Relaxed structures: Bi3Au on amorphous Al2O3

The learned potential PET-MAD made the oxide and the electrode by melting and quenching. DFT then relaxed the atoms toward forces of 0.1 eV/Å.

A periodic stack of oxide and electrode (Al58Au10Bi29O87), relaxed in r2SCAN:
184
Lattice="10.5 0 0 0 10.5 0 0 0 28.2815" pbc="T T T"
O 8.867 2.751 0.163
O 0.795 7.037 0.306
O 4.388 0.019 0.359
O 6.444 7.054 0.352
O 8.864 8.685 0.404
Al 1.533 3.365 0.455
Al 8.425 10.481 0.53
O 9.023 6.164 0.558
Al 4.675 1.636 0.793
O 3.316 2.826 0.755
O 0.129 4.308 1.128
Al 5.134 6.153 1.093
O 1.788 9.779 1.109
Al 7.483 8.073 1.307
O 0.886 1.83 1.411
O 3.523 6.792 1.419
O 6.978 9.699 1.556
Al 10.456 5.989 1.705
Al 9.216 2.671 1.92
O 8.587 0.976 2.017
O 5.833 1.717 2.111
O 7.849 3.782 2.463
O 5.803 5.374 2.472
Al 6.943 0.41 2.829
Al 1.994 9.828 2.827
O 1.151 6.591 2.897
O 7.419 7.35 2.912
Al 2.845 6.873 3.032
Al 7.699 5.496 3.079
Al 0.986 1.629 3.218
Al 6.485 2.926 3.232
O 9.44 5.851 3.308
O 2.689 0.864 3.406
O 10.219 2.854 3.404
O 0.409 10.384 3.523
O 2.788 8.51 3.725
O 3.374 5.522 3.996
O 6.091 9.778 4.091
O 7.251 1.626 4.194
O 5.131 3.478 4.194
Al 5.197 5.282 4.159
Al 6.646 8.087 4.312
Al 0.162 6.504 4.408
O 7.055 5.065 4.691
O 5.302 7.009 4.752
Al 0.062 3.42 5.046
O 1.413 2.29 5.067
Al 2.659 1.092 5.197
O 0.497 8.064 5.206
Al 0.124 9.839 5.187
O 0.856 5.055 5.284
Al 2.644 5.255 5.629
Al 2.494 8.547 5.568
O 7.649 8.178 5.724
Al 5.385 10.373 5.662
O 4.313 1.321 5.757
O 1.794 10.167 5.839
O 9.252 0.137 5.946
Al 7.867 1.653 5.856
Al 4.96 3.002 5.902
O 9.051 3.097 5.884
O 4.247 9.085 6.111
Al 7.762 4.361 6.192
O 2.927 6.931 6.236
O 3.804 4.211 6.33
Al 4.691 7.373 6.418
O 6.631 2.992 6.489
O 6.829 0.292 6.591
Al 8.099 9.555 6.804
O 8.386 5.632 7.106
Al 7.58 7.12 7.367
O 5.852 6.933 7.544
O 8.331 8.507 8.123
Bi 3.241 4.181 9.612
Bi 0.721 7.621 9.573
Bi 5.404 9.221 10.204
Au 7.486 0.446 10.617
Bi 5.988 2.862 10.724
Bi 5.833 6.102 10.659
Bi 9.444 2.426 10.854
Bi 9.155 5.631 10.854
Bi 2.377 9.569 11.356
Bi 2.022 2.258 11.554
Bi 9.362 9.187 11.581
Bi 2.345 6.168 11.707
Au 4.726 0.815 12.039
Au 7.912 3.604 12.881
Au 7.774 7.091 12.863
Au 0.28 4.745 13.098
Bi 5.203 8.495 13.297
Bi 5.506 5.2 13.781
Bi 4.819 1.56 14.69
Bi 10.371 9.7 14.714
Bi 1.67 2.719 14.968
Bi 9.831 6.647 15.13
Bi 9.146 2.118 15.175
Au 2.011 5.603 15.256
Bi 7.115 9.994 15.318
Au 7.771 4.54 15.513
Bi 3.021 9.653 15.498
Au 6.755 7.121 15.818
Au 4.184 3.971 16.125
Bi 4.143 6.775 16.877
Au 0.17 9.122 17.816
Bi 1.057 6.415 17.923
Bi 2.199 2.841 18.139
Bi 8.662 4.357 18.118
Bi 8.303 7.624 18.113
Bi 6.244 0.209 18.226
Bi 9.415 1.13 18.179
Bi 5.549 3.204 18.445
Bi 2.751 10.314 18.401
O 2.095 6.814 20.581
O 4.907 5.513 20.692
O 9.787 7.987 20.979
O 7.967 4.869 21.234
O 5.755 2.236 21.301
Al 6.473 5.744 21.346
Al 3.54 6.303 21.375
Al 0.752 7.301 21.545
O 6.891 7.438 21.538
Al 8.422 8.362 21.914
O 7.385 9.819 21.937
Al 6.512 0.842 22.056
Al 9.176 4.843 22.396
O 4.223 7.688 22.421
Al 5.797 8.643 22.406
O 0.181 5.688 22.454
Al 5.876 3.241 22.711
O 5.114 10.328 22.73
O 2.831 5.631 22.958
O 1.362 8.149 23.02
O 6.066 5.032 23.116
O 7.199 2.003 23.275
O 9.014 7.919 23.614
Al 2.906 7.359 23.726
O 9.142 3.94 23.816
Al 1.312 5.288 23.79
O 4.655 2.703 23.91
O 6.38 8.044 23.99
Al 4.257 0.232 24.151
Al 5.801 6.372 24.278
O 2.682 1.099 24.403
Al 8.272 2.631 24.488
O 1.424 3.659 24.545
Al 0.13 7.941 24.476
Al 2.988 2.859 24.556
O 3.358 9.192 24.828
O 1.379 6.674 24.911
O 4.211 6.719 24.989
Al 7.898 7.992 25.056
O 0.335 9.708 25.06
O 9.622 1.785 25.333
Al 1.956 10.258 25.307
O 5.27 0.696 25.532
O 7.964 9.795 25.545
Al 5.328 2.46 25.729
O 6.976 6.389 25.657
O 7.055 2.825 25.763
Al 9.51 0.084 25.921
Al 0.238 3.163 25.893
Al 4.276 8.118 26.021
O 3.772 3.306 26.056
O 9.475 7.662 26.071
O 10.01 4.549 26.547
Al 6.475 10.252 26.455
O 5.721 8.738 26.634
O 2.108 0.004 27.012
O 1.12 2.408 27.253
Al 6.578 5.886 27.267
O 3.156 7.978 27.387
O 7.287 0.785 27.633
Al 7.285 2.669 27.589
O 9.896 0.197 27.655
O 5.442 2.62 27.717
Al 3.926 3.892 27.7
O 7.418 4.486 27.733
O 4.912 5.366 27.792
Al 9.767 7.465 27.781
O 2.39 4.842 27.979
Al 9.192 4.496 28.052
Al 0.958 0.794 28.195
Al 2.424 6.572 28.205
Al 3.056 9.589 28.195

A periodic stack of oxide and electrode (Al58Au10Bi29O87), relaxed in r2SCAN:
184
Lattice="10.5 0 0 0 10.5 0 0 0 28.1349" pbc="T T T"
O 2.391 1.841 0.262
O 7.185 2.622 0.274
O 6.883 7.667 0.605
O 2.23 9.838 0.744
Al 8.333 1.359 0.8
Al 2.196 8.032 0.808
O 4.154 8.075 1.019
Al 0.342 10.023 1.015
O 5.159 3.766 1.112
Al 7.001 4.272 1.19
O 0.322 3.259 1.256
Al 1.433 4.735 1.335
O 2.266 6.434 1.6
Al 2.477 0.856 1.682
O 0.517 8.329 1.71
O 10.409 5.44 2.105
O 8.748 0.705 2.314
O 0.901 0.615 2.394
O 6.684 5.661 2.367
Al 7.233 7.318 2.36
Al 4.185 3.399 2.542
O 8.016 3.681 2.509
Al 9.758 3.835 2.555
O 2.666 4.288 2.702
Al 4.51 8.245 2.731
O 3.749 1.613 2.772
Al 10.491 7.056 2.799
O 6.201 8.543 3.15
Al 2.657 5.987 3.249
O 8.781 7.384 3.213
Al 10.025 0.954 3.472
O 3.637 9.487 3.643
O 4.134 6.798 3.703
O 10.06 2.725 3.923
O 5.173 3.853 3.941
Al 7.082 4.605 3.948
Al 4.217 0.6 4.145
O 1.234 6.622 4.054
O 5.923 0.498 4.694
O 8.94 5.109 4.664
O 10.021 10.342 4.74
Al 6.423 9.266 4.829
O 6.751 6.204 4.928
Al 8.471 6.885 5.009
O 7.413 3.192 5.141
Al 9.178 3.462 5.301
Al 5.09 6.665 5.285
O 2.695 3.087 5.508
Al 4.297 3.881 5.518
O 7.862 8.64 5.502
Al 3.339 9.04 5.513
O 3.363 0.323 5.723
O 5.04 8.425 5.655
Al 6.558 1.828 5.859
Al 1.058 6.736 5.869
O 9.948 7.488 5.874
Al 9.523 9.271 5.979
O 4.31 5.444 6.156
O 2.242 7.972 6.17
O 4.967 2.448 6.413
O 10.089 2.731 6.647
O 1.05 5.153 6.56
Al 3.291 1.804 6.675
Al 1.293 3.467 6.708
O 7.671 1.187 6.944
Al 9.308 1.221 7.5
O 9.872 10.093 7.452
O 2.137 2.352 7.827
Bi 5.528 10.123 9.582
Bi 10.419 4.572 9.993
Bi 2.109 0.568 10.069
Bi 7.382 5.726 10.08
Bi 4.119 6.628 10.201
Bi 9.416 1.61 10.33
Bi 8.412 8.925 10.336
Bi 1.145 8.062 10.438
Bi 6.357 2.484 10.473
Bi 2.964 3.606 10.646
Au 4.273 9.073 11.742
Au 9.74 6.187 12.12
Au 1.792 10.003 12.678
Au 7.216 5.231 12.882
Bi 4.757 6.608 13.332
Bi 8.005 8.197 13.379
Bi 3.508 1.761 13.547
Bi 1.099 4.217 13.459
Bi 6.519 2.542 13.585
Bi 10.334 1.26 13.893
Bi 1.04 7.573 13.952
Bi 5.098 9.543 14.445
Au 7.792 0.376 14.927
Au 2.975 5.865 15.315
Au 2.069 10.169 15.5
Bi 8.045 5.354 15.733
Au 9.612 8.699 15.755
Au 2.485 2.887 15.909
Au 0.535 5 16.323
Bi 10.292 1.257 17.153
Bi 3.18 8.177 17.345
Bi 6.373 1.092 17.358
Bi 6.276 7.381 17.466
Bi 3.219 0.954 17.779
Bi 6.293 4.178 17.95
Bi 3.164 4.735 17.856
Bi 0.169 7.36 17.994
Bi 9.479 4.096 18.35
Bi 8.363 9.436 18.259
O 4.709 2.002 20.984
Al 3.373 0.754 21.087
O 7.828 8.672 21.106
O 7.642 1.14 21.184
O 2.22 9.99 21.168
O 10.112 3.537 21.363
O 10.045 0.791 21.517
O 4.803 4.65 21.458
O 2.356 2.225 21.569
Al 9.022 2.232 21.708
Al 8.668 10.067 21.728
Al 5.987 1.123 21.804
O 4.83 10.225 21.805
Al 3.817 3.308 21.877
Al 0.813 10.213 22.084
Al 1.136 3.372 22.174
O 5.611 7.392 22.217
Al 7.442 7.393 22.169
O 2.35 4.612 22.522
O 7.386 5.546 22.485
Al 5.575 5.651 22.538
O 10.136 8.961 22.463
Al 4.743 8.808 22.81
O 6.189 1.669 23.444
O 8.465 2.791 23.353
O 8.273 10.332 23.458
O 4.045 3.123 23.738
Al 8.283 4.549 23.689
O 1.193 0.166 23.823
O 8.037 7.676 23.803
O 0.76 2.958 23.913
O 3.311 8.76 23.91
Al 3.299 4.697 23.994
Al 9.329 8.913 24.073
O 4.856 5.602 24.219
Al 7.808 1.318 24.33
O 5.687 9.14 24.301
O 9.704 5.142 24.573
Al 1.815 9.26 24.693
Al 0.532 1.468 24.811
Al 5.173 2.197 24.817
O 0.344 8.353 25.02
Al 0.61 4.258 25.098
Al 7.002 8.316 25.09
O 7.372 4.658 25.253
O 2.181 5.12 25.31
Al 4.265 9.619 25.322
O 4.109 0.905 25.382
O 9.414 1.055 25.388
O 6.681 1.333 25.767
Al 5.712 5.29 25.809
O 8.388 9.138 25.78
O 1.506 1.788 26.213
O 5.158 3.566 26.239
O 6.595 6.988 26.238
O 2.644 9.702 26.193
Al 8.864 4.848 26.33
O 10.246 3.742 26.6
Al 0.17 7.818 26.702
O 5.335 9.197 26.784
Al 9.13 10.458 26.817
Al 2.978 0.935 26.884
O 9.408 6.593 26.878
Al 2.676 5.736 26.958
O 4.414 6.203 26.998
Al 6.158 0.268 27.083
O 1.75 7.254 27.312
Al 7.816 6.829 27.543
O 10.261 9.275 27.582
O 4.803 1.151 27.82
Al 0.778 2.601 27.764
Al 5.479 2.77 27.808
Al 5.237 7.681 27.764
O 7.674 0.049 27.91
O 2.019 4.431 27.865
O 7.687 5.097 27.855
O 9.972 1.16 28.08

A periodic stack of oxide and electrode (Al58Au10Bi29O87), relaxed in r2SCAN:
184
Lattice="10.5 0 0 0 10.5 0 0 0 28.655" pbc="T T T"
O 8.135 9.333 0.098
O 5.89 0.951 0.302
O 0.427 1.569 0.27
O 8.075 2.799 0.463
O 5.551 8.325 0.461
Al 6.279 6.76 0.655
Al 6.45 9.786 0.691
Al 9.218 8.077 0.772
Al 9.604 2.308 1.13
Al 1.931 2.273 1.275
Al 3.193 6.873 1.265
O 4.765 5.897 1.351
Al 1.73 9.572 1.492
O 7.84 7.226 1.615
Al 6.903 1.812 1.699
O 0.217 8.505 1.763
O 2.947 3.612 1.985
O 2.057 0.701 2.23
O 5.813 3.058 2.204
O 2.998 8.476 2.214
O 0.403 2.967 2.303
Al 4.64 4.291 2.324
O 1.899 6.073 2.277
O 6.691 10.488 2.349
O 8.677 1.66 2.531
Al 0.741 7.216 3.012
Al 7.971 6.83 3.302
Al 2.192 4.484 3.368
O 9.715 6.428 3.482
Al 9.905 2.236 3.636
O 3.901 5.012 3.828
O 7.013 5.494 3.826
Al 6.583 9.798 3.932
Al 2.059 1.098 3.963
Al 3.31 8.614 4.047
O 7.798 8.428 4.147
O 1.411 8.223 4.311
O 5.177 8.767 4.254
O 2.41 2.773 4.408
O 0.335 0.945 4.481
O 9.407 3.548 4.636
O 3.062 10.334 4.649
O 1.153 5.247 4.662
Al 9.868 5.271 4.896
O 6.601 0.564 5.253
Al 4.099 5.653 5.438
O 3.566 7.364 5.403
Al 7.024 5.198 5.547
O 5.119 3.274 5.6
O 8.534 6.278 5.803
Al 8.312 8.07 5.82
Al 3.431 2.989 5.877
Al 5.201 8.005 5.939
Al 0.942 8.303 6.043
O 9.753 9.037 6.041
Al 10.423 0.232 6.116
O 5.655 6.197 6.117
Al 6.376 2.259 6.2
Al 9.274 3.161 6.434
O 7.543 3.643 6.381
O 3.022 4.653 6.487
Al 1.388 5.306 6.491
Al 3.117 10.479 6.459
O 6.854 8.634 6.648
O 10.375 4.469 6.747
O 1.452 9.902 6.688
O 9.523 1.511 6.788
O 3.127 1.626 6.857
O 4.544 9.504 6.864
Al 6.174 10.28 6.869
O 1.097 6.91 6.971
O 6.247 1.296 7.662
Bi 4.335 1.345 9.77
Bi 0.32 3.646 10.116
Bi 8.999 10.049 10.338
Bi 10.055 6.805 10.415
Bi 4.959 7.435 10.568
Bi 2.134 9.517 10.866
Au 0.401 1.078 11.656
Bi 8.387 2.767 11.667
Bi 7.421 5.944 11.713
Bi 6.007 10.113 11.651
Bi 5.045 3.268 12.121
Au 3.437 5.718 12.186
Au 3.146 1.109 12.482
Au 8.685 8.592 12.677
Bi 1.668 3.622 12.795
Bi 1.042 7.32 13.037
Au 3.949 8.472 13.162
Bi 9.829 0.244 14.334
Bi 7.797 6.876 14.74
Bi 8.9 3.287 14.851
Bi 4.722 6.34 14.905
Bi 6.916 10.081 15.195
Bi 3.465 10.335 15.185
Bi 5.823 2.821 15.554
Bi 0.381 5.814 15.882
Bi 2.52 3.196 16.218
Au 0.885 9.769 16.306
Au 2.662 7.666 16.486
Au 10.474 1.923 16.997
Au 7.072 4.707 17.212
Au 7.278 1.092 17.728
Bi 9.1 9.444 17.94
Bi 5.319 6.813 17.963
Bi 4.848 9.993 18.101
Bi 2.442 5.554 18.419
Bi 9.208 6.287 18.42
Bi 2.252 1.573 18.764
Bi 8.821 3.171 18.817
Bi 1.765 8.997 18.892
O 9.79 9.937 21.503
O 2.027 0.081 21.685
Al 7.886 2.953 21.655
O 6.793 1.322 21.752
O 6.571 4.184 21.841
Al 8.233 0.306 21.857
O 4.314 2.241 21.932
O 6.371 6.837 21.93
O 2.704 7.446 21.858
O 1.014 2.652 22.02
O 4.772 9.6 22.01
Al 0.424 0.796 22.125
O 9.197 1.743 22.066
O 9.179 6.873 22.185
Al 2.925 9.153 22.205
O 8.91 4.302 22.296
O 3.263 4.481 22.271
Al 5.225 0.8 22.433
Al 2.688 2.72 22.442
Al 4.976 3.884 22.414
Al 7.705 5.764 22.377
Al 6.058 8.402 22.519
Al 9.324 8.553 22.476
O 7.63 9.3 22.577
Al 2.457 6.025 22.822
Al 10.491 3.86 22.893
O 0.767 5.487 23.215
O 0.415 0.425 23.87
Al 9.866 6.524 23.988
O 10.29 8.303 23.974
O 2.7 9.001 23.977
O 2.649 2.199 24.139
O 5.099 0.825 24.192
O 5.071 3.731 24.179
O 7.952 6.169 24.187
O 5.626 8.218 24.258
O 3.385 6.263 24.396
O 0.004 3.244 24.546
Al 3.895 7.947 24.805
Al 1.069 9.377 24.808
Al 1.105 1.682 24.93
Al 4.225 2.307 25.018
Al 6.773 7.091 25.172
Al 4.434 5.033 25.258
O 10.174 5.994 25.752
Al 5.241 10.361 25.754
O 5.54 6.148 25.909
O 1.681 0.19 25.952
O 3.516 3.776 26.074
Al 10.389 4.107 26.128
O 1.472 8.05 26.166
O 4.095 8.981 26.278
O 6.812 10.136 26.341
O 7.974 7.69 26.366
O 4.477 1.295 26.484
O 0.906 2.455 26.605
O 9.791 10.207 26.85
O 8.807 4.314 26.939
Al 8.25 9.441 26.923
Al 8.711 6.184 27.075
Al 2.289 3.43 27.226
Al 0.964 6.648 27.188
O 1.234 4.849 27.29
Al 2.64 8.788 27.288
Al 0.706 0.555 27.423
O 5.786 3.441 27.686
Al 4.849 2.052 28.023
Al 7.372 3.965 27.972
O 7.284 5.75 28.243
O 9.929 6.991 28.18
O 2.495 7.245 28.312
O 1.87 9.907 28.433
O 3.04 2.396 28.46

A periodic stack of oxide and electrode (Al58Au10Bi29O87), relaxed in r2SCAN:
184
Lattice="10.5 0 0 0 10.5 0 0 0 27.947" pbc="T T T"
O 8.254 0.552 0.233
O 8.056 3.178 0.398
Al 4.905 5.312 0.49
Al 7.658 7.217 0.647
O 5.335 3.543 0.703
O 5.886 6.717 0.735
O 3.183 5.436 0.954
O 4.594 0.876 1.067
O 3.753 8.692 1.077
Al 2.083 7.779 1.198
O 0.631 6.561 1.271
Al 2.891 10.331 1.26
Al 0.756 2.266 1.394
O 7.003 8.727 1.618
Al 6.907 3.372 1.67
O 1.385 9.332 1.817
Al 8.516 0.859 1.912
O 1.582 3.684 1.882
Al 5.303 8.228 1.93
O 2.174 1.307 1.981
O 8.419 6.881 2.304
O 9.878 1.917 2.433
O 6.983 1.675 2.457
Al 2.141 5.278 2.498
O 9.219 9.926 2.602
Al 5.378 0.925 2.662
Al 10.092 6.492 2.733
O 6.7 4.673 2.764
O 2.571 7.007 2.786
Al 8.201 8.568 2.963
Al 2.751 2.667 3.117
O 5.237 9.748 3.133
O 3.312 4.348 3.536
O 5.166 7.187 3.464
Al 0.522 9.377 3.459
O 4.354 1.926 3.696
O 0.597 5.401 3.67
Al 6.446 5.941 3.92
O 9.948 7.918 3.87
Al 10.345 1.746 4.132
O 1.498 2.326 4.342
Al 3.355 7.603 4.272
O 2.105 8.995 4.356
O 7.436 8.557 4.594
O 0.001 0.091 4.706
Al 5.795 9.333 4.789
O 9.013 2.421 5.055
O 7.889 6.011 5.123
Al 3.901 4.779 5.152
O 5.58 5.224 5.338
O 6.103 0.509 5.368
Al 1.058 5.534 5.386
O 2.784 6.17 5.372
Al 8.923 7.525 5.443
Al 4.759 1.903 5.506
O 4.264 8.729 5.529
Al 2.748 9.742 5.831
Al 7.546 1.539 5.867
O 6.354 2.852 5.958
O 3.606 3.297 6.042
O 3.238 0.916 6.051
Al 2.003 2.41 6.079
Al 7.142 4.524 6.099
O 0 6.675 6.155
O 0.9 4.01 6.253
Al 10.178 0.004 6.509
Al 9.858 3.097 6.583
O 9.386 8.776 6.693
O 0.512 1.669 6.853
O 1.329 9.445 6.901
O 8.594 0.76 6.993
O 8.501 4.036 7.106
Al 0.381 7.979 7.284
Bi 6.282 6.054 8.889
Bi 4.213 0.383 9.232
Bi 8.157 10.376 9.549
Bi 0.991 7.261 9.895
Au 5.592 8.63 9.886
Bi 0.985 10.31 10.054
Bi 4.771 3.337 10.171
Bi 7.762 2.895 10.43
Bi 3.933 6.514 10.675
Bi 8.593 6.447 10.809
Au 6.073 0.662 11.496
Au 3.276 0.181 11.859
Au 9.66 0.151 12.12
Au 7.443 8.649 12.058
Au 8.703 4.361 12.801
Bi 3.114 2.559 13.528
Bi 6.818 6.396 13.834
Bi 10.31 2.289 13.9
Bi 6.374 2.997 13.958
Bi 7.512 0.133 14.104
Bi 0.354 5.734 14.059
Bi 3.574 5.908 14.051
Bi 2.943 9.264 14.222
Bi 10.346 8.777 14.516
Au 4.122 1.059 15.619
Bi 5.689 8.841 16.008
Au 7.597 6.669 16.563
Bi 3.074 4.029 16.716
Bi 7.37 3.865 16.786
Au 3.744 6.855 16.823
Bi 10.262 1.866 17.069
Bi 0.074 5.155 17.098
Bi 0.431 8.715 17.503
Bi 2.432 0.604 17.778
Au 8.619 10.262 17.875
Bi 5.995 0.763 18.046
Bi 5.266 5.089 18.513
Bi 4.349 8.649 18.928
Bi 7.493 8.008 18.973
O 9.475 6.432 20.337
O 0.135 0.931 20.883
O 3.001 0.746 21.118
Al 10.292 7.647 21.303
O 1.327 8.636 21.333
O 7.903 2.141 21.442
Al 9.097 5.136 21.438
Al 1.433 10.467 21.402
O 10.234 3.754 21.637
Al 9.586 1.989 21.696
O 7.396 4.815 21.729
O 5.022 3.253 21.835
Al 3.616 2.114 21.948
O 9.146 8.618 22.13
Al 6.773 3.197 22.151
O 0.909 6.306 22.175
O 6.363 7.655 22.231
O 2.649 3.62 22.264
Al 1.15 4.494 22.433
Al 2.208 7.558 22.614
O 3.504 6.23 22.667
Al 4.189 4.574 22.848
O 3.67 8.669 22.799
Al 7.63 8.802 22.935
Al 7.289 6.234 23.032
O 9.069 5.93 23.094
O 1.594 0.125 23.218
Al 4.864 7.346 23.212
O 4.112 1.278 23.516
O 9.568 1.472 23.493
O 5.726 5.494 23.488
Al 3.3 10.204 23.549
O 7.098 10.315 23.479
O 6.698 2.547 23.911
Al 7.881 1.189 24.101
O 0.797 4.728 24.135
Al 0.004 6.381 24.103
O 7.585 7.647 24.323
O 1.277 7.728 24.265
Al 0.478 0.857 24.352
O 4.322 3.893 24.546
Al 5.058 2.299 24.624
O 4.987 7.242 25.046
O 3.246 9.591 25.219
O 1.144 2.252 25.274
Al 5.192 5.409 25.299
Al 0.401 3.852 25.59
O 9.843 6.253 25.731
Al 1.645 8.778 25.727
O 8.157 0.933 25.849
Al 6.6 7.729 25.786
O 0.708 10.322 25.778
O 9.195 3.594 26.035
O 6.832 5.697 26.036
O 4.898 1.514 26.237
Al 8.48 5.219 26.426
O 5.885 9.506 26.412
Al 4.307 10.263 26.457
Al 1.551 1.296 26.764
O 4.243 5.104 26.773
O 1.087 4.841 26.931
Al 7.546 10.041 26.942
O 7.841 8.261 27.056
Al 8.818 2.096 27.196
O 1.457 7.764 27.203
O 2.775 0.133 27.422
O 2.795 2.729 27.426
Al 0.166 6.408 27.416
Al 2.689 4.497 27.471
O 0.152 1.859 27.738
Al 4.439 2.212 27.856
O 8.895 6.013 27.94

A periodic stack of oxide and electrode (Al58Au10Bi29O87), relaxed in r2SCAN:
184
Lattice="10.5 0 0 0 10.5 0 0 0 27.5623" pbc="T T T"
Al 10.326 3.669 0.36
O 2.247 6.283 0.508
O 7.291 6.185 0.576
Al 0.605 6.694 0.64
O 1.609 3.543 1.034
O 9.477 2.224 1.105
O 4.697 1.97 1.151
O 6.907 3.596 1.225
O 4.433 4.848 1.159
O 10.222 5.263 1.28
O 2.83 9.877 1.343
O 7.046 0.525 1.404
Al 5.273 0.185 1.467
Al 10.32 0.681 1.53
Al 7.771 2.099 1.582
Al 7.648 9.34 1.705
Al 5.258 3.467 1.911
Al 3.171 5.858 1.901
O 0.61 8.036 1.858
O 5.857 8.931 1.906
O 1.232 1.358 2.256
Al 7.319 6.282 2.354
Al 2.166 8.65 2.414
O 9.322 9.954 2.359
O 8.15 7.817 2.624
O 3.438 7.484 2.659
Al 1.727 3.201 2.769
Al 2.773 0.657 2.853
Al 9.925 5.056 3.012
O 4.538 0.311 3.139
Al 9.79 8.252 3.138
O 8.196 4.967 3.177
Al 5.076 7.974 3.193
O 7.839 2.216 3.319
O 2.493 4.946 3.286
O 5.833 6.377 3.289
O 2.952 2.277 3.646
O 0.191 3.6 3.617
O 5.675 3.722 3.603
O 10.25 6.549 3.747
O 1.932 9.801 3.774
Al 7.459 3.74 4.263
Al 5.183 5.065 4.702
O 5.157 8.826 4.742
Al 5.228 0.111 4.782
O 10.032 0.929 4.835
Al 8.275 1.292 4.762
O 10.23 8.662 4.86
Al 2.664 5.429 5.104
Al 0.701 10.095 5.108
O 6.847 0.497 5.192
Al 10.432 2.679 5.154
O 4.132 6.454 5.231
Al 3.107 2.485 5.398
O 8.69 2.971 5.463
O 3.811 4.084 5.532
O 6.751 4.877 5.536
Al 10.425 6.943 5.466
O 3.959 0.936 5.853
O 1.461 2.745 5.928
O 1.376 6.166 5.909
Al 4.804 7.809 6.192
Al 7.424 6.198 6.437
O 9.065 6.49 6.408
O 1.45 10.299 6.619
O 6.22 7.22 6.983
Al 3.101 10.325 7.05
O 3.839 8.802 7.178
Bi 1.087 2.418 8.951
Bi 10.072 5.602 9.174
Bi 10.256 9.013 9.343
Bi 3.799 0.225 9.873
Bi 6.906 2.816 9.989
Bi 2.624 7.806 10.095
Bi 5.818 6.957 10.173
Bi 6.794 10.135 10.337
Au 2.018 5.033 10.383
Au 4.699 4.315 10.695
Au 0.114 0.794 10.946
Au 8.496 7.313 10.959
Bi 9.64 3.501 11.311
Bi 2.793 2.529 11.624
Bi 0.378 8.023 12.339
Bi 6.539 3.272 13.045
Bi 4.526 7.134 13
Bi 7.021 9.976 13.478
Bi 7.551 6.617 13.59
Bi 10.235 0.214 13.756
Bi 0.995 5.391 13.968
Bi 3.478 9.966 14.074
Au 8.976 4.147 14.182
Bi 3.951 4.388 14.455
Au 5.083 1.506 15.09
Au 7.997 1.683 15.117
Au 1.222 9.754 15.925
Bi 10.365 3.114 16.529
Bi 8.767 7.688 16.491
Au 7.463 4.984 16.703
Bi 1.493 6.848 16.713
Bi 4.855 9.018 16.779
Bi 4.702 5.805 17.09
Bi 3.371 2.425 17.213
Au 7.371 10.137 17.153
Bi 6.442 2.374 17.532
Bi 9.954 0.341 17.834
Bi 9.745 5.463 18.39
Bi 2.547 10.121 18.416
O 2.778 3.968 20.328
O 9.867 8.374 21.037
O 4.141 8.985 20.976
O 7.248 10.185 20.991
Al 9.04 4.441 21.077
O 7.416 5.012 21.05
O 8.599 2.628 21.218
Al 2.842 5.442 21.21
O 6.736 7.729 21.179
Al 1.974 2.843 21.344
O 0.335 3.659 21.391
O 1.99 7.044 21.4
Al 8.249 8.701 21.414
Al 5.752 9.242 21.434
O 1.023 1.287 21.63
O 4.466 5.848 21.75
Al 6.243 6.072 21.656
Al 7.531 1.3 21.753
Al 0.287 7.307 22.017
O 9.927 5.751 22.128
Al 10.034 2.116 22.191
Al 3.209 8.178 22.19
O 6.035 1.689 22.459
O 3.12 2.032 22.634
O 8.982 0.757 22.778
O 2.256 4.875 22.904
Al 2.002 0.68 22.964
O 2.228 9.44 22.97
Al 0.472 4.659 23.136
O 8.243 8.626 23.223
O 5.727 9.245 23.19
Al 4.718 2.276 23.38
O 6.477 6.153 23.491
O 10.47 3.026 23.679
Al 3.788 5.501 23.678
O 3.73 7.365 23.71
O 4.93 4.004 23.78
O 0.473 7.617 23.848
Al 6.863 7.818 24.056
Al 8.777 10.101 24.063
Al 6.492 4.597 24.418
O 1.207 0.476 24.538
O 7.814 3.426 24.465
Al 1.307 9.105 24.532
O 10.23 5.226 24.74
Al 5.662 10.164 24.689
O 7.327 0.204 24.88
O 4.748 1.196 24.861
Al 9.781 6.886 25.1
Al 9.643 3.545 25.204
O 9.917 9.388 25.205
Al 7.643 1.869 25.391
O 3.568 5.748 25.444
O 7.984 7.164 25.421
O 5.777 8.481 25.435
O 9.35 1.669 25.586
Al 3.999 7.536 25.562
O 2.665 8.862 25.873
Al 0.489 1.141 26.057
O 6.158 4.886 26.137
O 0.696 3.052 26.367
O 3.885 3.348 26.595
O 6.613 2.233 26.679
O 2.22 1.135 26.844
Al 4.925 1.838 26.759
O 8.958 4.127 26.829
O 10.334 7.412 26.784
Al 4.476 5.178 26.866
Al 6.745 7.481 26.892
Al 9.546 9.038 26.898
Al 2.312 2.877 27.136
O 4.945 6.997 27.071
O 4.75 0.031 27.206
Al 3.03 10.104 27.159
Al 7.36 4.55 27.377
O 10.475 10.454 27.459
O 7.923 8.805 27.553
